Relaxed point defects in NiCo3Si8 (I4/mmm)

Each is one defect in a periodic cell, named by the atoms that it adds and removes. Nearby atoms may have rearranged, and its site needn't be the most stable one. Unless it was free, the lattice is the bulk crystal's, which may come from another functional.

One Co vacancy (Co14Ni5Si40), relaxed in r2SCAN:
59
Lattice="7.9897 2.6632 -5.3164 -2.6632 7.9897 -5.3164 -2.6632 7.9897 5.3164" pbc="T T T"
Co 5.325 8.026 -7.916
Co 2.699 10.655 -7.916
Si 6.653 6.608 -6.674
Si 1.282 9.327 -6.674
Si 3.992 6.636 -6.642
Si 4.017 9.342 -6.596
Si 1.309 11.988 -6.642
Si 4.016 11.962 -6.596
Co 5.322 5.299 -5.316
Ni 2.631 8.005 -5.316
Co -0.028 10.658 -5.316
Ni 2.679 13.348 -5.316
Si 4.016 3.992 -3.95
Si 6.647 4.001 -3.97
Si 3.992 6.636 -3.991
Si 6.653 6.608 -3.958
Si -1.32 6.652 -3.97
Si 1.31 6.661 -3.95
Si -1.325 9.333 -3.97
Si 1.282 9.327 -3.958
Si 4.017 9.342 -4.037
Si -1.335 11.963 -3.95
Si 1.309 11.988 -3.991
Si 4.016 11.962 -4.037
Si 1.335 14.669 -3.95
Si 1.325 17.3 -3.97
Co 2.663 5.326 -2.658
Co 5.325 8.026 -2.717
Co 2.699 10.655 -2.717
Co 0 13.316 -2.658
Co -0.036 7.988 -2.599
Co -2.662 10.617 -2.599
Si 1.328 3.974 -1.366
Si 3.998 6.679 -1.366
Si 1.382 9.316 -1.358
Si -3.99 12.035 -1.358
Si 1.353 11.981 -1.366
Si -1.353 14.651 -1.366
Si 1.338 1.343 -1.347
Si -1.353 6.68 -1.28
Si 1.354 6.655 -1.325
Si -1.354 9.3 -1.28
Si 3.988 9.31 -1.347
Si -1.328 12.007 -1.325
Si 3.984 11.991 -1.347
Si -3.984 14.641 -1.347
Ni 0 0 0
Ni -0.016 5.294 0
Co 2.691 7.985 0
Ni 0.032 10.637 0
Co -2.659 13.344 0
Si -1.353 6.68 1.28
Si 1.354 6.655 1.325
Si -1.354 9.3 1.28
Si -1.328 12.007 1.325
Si 1.382 9.316 1.358
Si -3.99 12.035 1.358
Co -0.036 7.988 2.599
Co -2.662 10.617 2.599

One Ni vacancy (Co15Ni4Si40), relaxed in r2SCAN:
59
Lattice="7.9897 2.6632 -5.3164 -2.6632 7.9897 -5.3164 -2.6632 7.9897 5.3164" pbc="T T T"
Co 5.321 8.016 -8.013
Co 2.69 10.658 -8.013
Si 4.019 6.65 -6.671
Si 6.644 6.674 -6.674
Si 1.347 9.336 -6.674
Si 4.003 9.33 -6.656
Si 1.324 11.96 -6.671
Si 4.003 11.976 -6.656
Co 5.353 5.342 -5.316
Ni 2.677 7.98 -5.316
Co 0.015 10.627 -5.316
Ni 2.654 13.303 -5.316
Si 4.004 4.021 -3.986
Si 6.671 3.985 -4.02
Si 1.323 6.632 -3.986
Si -1.345 6.668 -4.02
Si 4.019 6.65 -3.962
Si 6.644 6.674 -3.959
Si -1.341 9.308 -4.02
Si 1.347 9.336 -3.959
Si 4.003 9.33 -3.977
Si -1.305 11.976 -3.986
Si 1.324 11.96 -3.962
Si 4.003 11.976 -3.977
Si 1.305 14.657 -3.986
Si 1.341 17.324 -4.02
Co 2.663 5.326 -2.658
Co -0.026 7.985 -2.697
Co -2.658 10.626 -2.697
Co 0 13.316 -2.658
Co 5.321 8.016 -2.62
Co 2.69 10.658 -2.62
Si 1.34 6.682 -1.355
Si 1.316 9.307 -1.358
Si -3.981 11.969 -1.358
Si -1.356 11.993 -1.355
Si 1.322 1.319 -1.296
Si 1.358 3.986 -1.331
Si -1.34 6.666 -1.339
Si 3.969 6.667 -1.331
Si -1.34 9.313 -1.339
Si 4.005 9.334 -1.296
Si 1.34 12.011 -1.331
Si 4.008 11.975 -1.296
Si -1.34 14.622 -1.331
Si -4.008 14.657 -1.296
Ni 0.01 5.34 0
Co -2.663 7.99 0
Co 2.648 8.016 0
Ni -0.013 10.663 0
Co -2.689 13.301 0
Si -1.34 6.666 1.339
Si -1.34 9.313 1.339
Si 1.34 6.682 1.355
Si 1.316 9.307 1.358
Si -3.981 11.969 1.358
Si -1.356 11.993 1.355
Co -0.026 7.985 2.697
Co -2.658 10.626 2.697

One Si vacancy (Co15Ni5Si39), relaxed in r2SCAN:
59
Lattice="7.9897 2.6632 -5.3164 -2.6632 7.9897 -5.3164 -2.6632 7.9897 5.3164" pbc="T T T"
Co 5.32 7.976 -7.984
Co 2.622 10.637 -7.935
Si 4.008 6.648 -6.659
Si 6.638 6.646 -6.66
Si 4.006 9.325 -6.652
Si 4.026 11.961 -6.681
Si 1.293 9.308 -6.622
Si 1.262 11.929 -6.61
Co 5.308 5.332 -5.305
Ni 2.682 7.977 -5.307
Co 5.318 10.646 -5.307
Ni 2.665 13.293 -5.349
Ni -2.59 8.056 -5.23
Co -0.064 10.593 -5.246
Si 6.599 3.995 -3.96
Si -1.304 6.6 -3.99
Si 1.302 6.643 -3.984
Si 4.008 6.644 -3.951
Si 1.372 9.349 -3.967
Si 4.014 9.323 -3.956
Si -1.331 12.025 -3.995
Si 1.325 11.958 -3.971
Si 4.013 11.976 -3.976
Si 1.325 14.663 -4.003
Si 1.32 17.319 -3.971
Si 3.999 4.014 -3.946
Co -0.049 8.061 -2.735
Co -2.597 10.598 -2.736
Co 0.015 13.333 -2.674
Co 2.636 5.326 -2.625
Co 5.348 7.985 -2.628
Co 2.706 10.669 -2.628
Si 1.34 1.34 -1.363
Si -1.359 6.7 -1.38
Si 1.302 6.734 -1.385
Si 1.331 9.334 -1.361
Si -3.935 11.939 -1.386
Si -1.314 11.973 -1.374
Si 1.323 3.967 -1.317
Si 3.975 6.671 -1.339
Si -1.343 9.31 -1.326
Si 4.032 9.345 -1.306
Si 1.347 12.004 -1.339
Si 4.013 12.009 -1.303
Si -3.971 14.646 -1.316
Si -1.334 14.629 -1.348
Ni -0.016 5.375 -0.038
Co 2.661 8.018 -0.027
Ni 0.012 10.661 0.016
Co -2.645 13.271 -0.033
Si -1.325 3.985 1.329
Si -1.345 6.671 1.343
Si 1.351 6.676 1.318
Si -1.342 9.309 1.341
Si 1.339 9.309 1.348
Si -3.991 11.989 1.317
Si -1.341 11.992 1.344
Co 0.005 7.973 2.648
Co -2.671 10.664 2.647
